Relaxed surfaces of Bi2CuO4 (P4/ncc)

Miller indices refer to the conventional cell with roughly a = 8.5 Å, c = 5.9 Å. A slab's termination, or an adsorbate's site, needn't be the most stable one. Unless it was free, the lattice is the bulk crystal's, which may come from another functional.

A (001) slab with OH added as an adsorbate (16 Bi, 8 Cu, 1 H and 33 O atoms, net moment 1 μB), relaxed in RPBE with the first 28 atoms held:
58
Lattice="8.6823 0 0 0 8.6823 0 0 0 25.7863" pbc="T T F"
Cu 2.171 2.171 5.948
O 1.573 0.292 6.153
O 4.049 1.573 6.153
O 0.292 2.768 6.153
O 2.768 4.049 6.153
Bi 8.313 0.638 6.953
Bi 4.71 3.703 6.953
Bi 0.638 4.71 6.953
Bi 3.703 8.313 6.953
O 7.279 4.668 8.068
O 4.668 5.744 8.068
Cu 6.512 6.512 8.124
O 8.356 7.279 8.068
O 5.744 8.356 8.068
O 3.105 0.384 8.934
O 0.384 1.236 8.934
Cu 2.171 2.171 8.882
O 3.957 3.105 8.934
O 1.236 3.957 8.934
Bi 5.125 0.546 10.018
Bi 7.898 3.795 10.018
Bi 3.795 5.125 10.018
Bi 0.546 7.898 10.018
O 5.683 4.719 10.989
O 8.304 5.683 10.989
O 4.719 7.341 10.989
O 7.341 8.304 10.989
Cu 6.512 6.512 11.1
Cu 2.2 2.147 12.148
O 1.319 0.377 12.239
O 3.958 1.278 12.185
O 0.399 2.993 12.286
O 2.984 3.963 12.271
Bi 8.129 0.799 13.196
Bi 4.923 3.732 13.249
Bi 0.812 4.883 13.22
Bi 3.62 8.094 13.224
O 4.775 5.721 14.057
O 7.432 4.725 14.283
Cu 6.521 6.548 14.273
O 8.322 7.459 14.285
O 5.602 8.366 14.293
O 2.987 0.386 15.227
O 0.338 1.392 15.21
Cu 2.168 2.206 15.186
O 3.973 3.078 15.204
O 1.339 4.029 15.254
Bi 0.431 8.058 16.228
Bi 4.993 0.498 16.263
Bi 7.971 3.969 16.256
Bi 3.756 4.872 16.514
O 5.865 4.827 17.113
O 8.255 5.941 17.058
O 7.151 8.358 17.078
Cu 6.484 6.594 17.191
O 4.741 7.259 17.181
O 3.287 3.451 18.09
H 3.882 3.586 18.847

A (001) slab with OH added as an adsorbate (16 Bi, 8 Cu, 1 H and 33 O atoms, net moment 1 μB), relaxed in RPBE with the first 28 atoms held:
58
Lattice="8.6823 0 0 0 8.6823 0 0 0 25.7863" pbc="T T F"
Cu 2.171 2.171 5.948
O 1.573 0.292 6.153
O 4.049 1.573 6.153
O 0.292 2.768 6.153
O 2.768 4.049 6.153
Bi 8.313 0.638 6.953
Bi 4.71 3.703 6.953
Bi 0.638 4.71 6.953
Bi 3.703 8.313 6.953
O 7.279 4.668 8.068
O 4.668 5.744 8.068
Cu 6.512 6.512 8.124
O 8.356 7.279 8.068
O 5.744 8.356 8.068
O 3.105 0.384 8.934
O 0.384 1.236 8.934
Cu 2.171 2.171 8.882
O 3.957 3.105 8.934
O 1.236 3.957 8.934
Bi 5.125 0.546 10.018
Bi 7.898 3.795 10.018
Bi 3.795 5.125 10.018
Bi 0.546 7.898 10.018
O 5.683 4.719 10.989
O 8.304 5.683 10.989
O 4.719 7.341 10.989
O 7.341 8.304 10.989
Cu 6.512 6.512 11.1
Cu 2.205 2.173 12.168
O 0.414 3.015 12.207
O 1.371 0.375 12.285
O 3.988 1.357 12.329
O 3.022 3.985 12.3
Bi 0.808 4.912 13.148
Bi 8.164 0.789 13.249
Bi 4.922 3.582 13.261
Bi 3.561 8.154 13.353
O 7.485 4.743 14.296
O 8.325 7.5 14.322
O 4.833 5.605 14.353
Cu 6.576 6.552 14.376
O 5.623 8.34 14.379
O 0.421 1.417 15.153
Cu 2.235 2.236 15.168
O 4.055 3.03 15.222
O 1.372 4.003 15.186
O 3.042 0.463 15.294
H 1.704 5.658 15.461
O 2.196 6.514 15.451
Bi 5.135 0.447 16.344
Bi 8.033 3.948 16.25
Bi 3.989 5.091 16.326
Bi 0.63 8.044 16.259
O 8.396 5.933 17.078
O 7.176 8.32 17.123
O 6.044 4.783 17.156
O 4.83 7.153 17.182
Cu 6.624 6.554 17.252

A (001) slab (16 Bi, 8 Cu and 32 O atoms), relaxed in RPBE with the first 28 atoms held:
56
Lattice="8.6823 0 0 0 8.6823 0 0 0 25.7863" pbc="T T F"
Cu 2.171 2.171 5.948
O 1.573 0.292 6.153
O 4.049 1.573 6.153
O 0.292 2.768 6.153
O 2.768 4.049 6.153
Bi 8.313 0.638 6.953
Bi 4.71 3.703 6.953
Bi 0.638 4.71 6.953
Bi 3.703 8.313 6.953
O 7.279 4.668 8.068
O 4.668 5.744 8.068
Cu 6.512 6.512 8.124
O 8.356 7.279 8.068
O 5.744 8.356 8.068
O 3.105 0.384 8.934
O 0.384 1.236 8.934
Cu 2.171 2.171 8.882
O 3.957 3.105 8.934
O 1.236 3.957 8.934
Bi 5.125 0.546 10.018
Bi 7.898 3.795 10.018
Bi 3.795 5.125 10.018
Bi 0.546 7.898 10.018
O 5.683 4.719 10.989
O 8.304 5.683 10.989
O 4.719 7.341 10.989
O 7.341 8.304 10.989
Cu 6.512 6.512 11.1
Cu 2.177 2.158 12.177
O 1.344 0.367 12.287
O 3.97 1.325 12.289
O 0.387 2.992 12.286
O 3.01 3.95 12.29
Bi 8.144 0.77 13.266
Bi 4.897 3.544 13.262
Bi 0.795 4.875 13.262
Bi 3.569 8.12 13.26
O 7.461 4.706 14.349
O 4.739 5.559 14.35
O 8.312 7.429 14.344
O 5.591 8.28 14.341
Cu 6.527 6.493 14.396
O 2.956 0.308 15.212
O 0.345 1.383 15.212
Cu 2.188 2.152 15.154
O 4.03 2.919 15.209
O 1.418 3.994 15.205
Bi 4.995 0.348 16.326
Bi 8.065 3.951 16.331
Bi 3.993 4.959 16.334
Bi 0.386 8.025 16.328
O 5.936 4.609 17.133
O 8.414 5.893 17.126
O 4.652 7.086 17.119
O 7.127 8.368 17.125
Cu 6.533 6.49 17.329
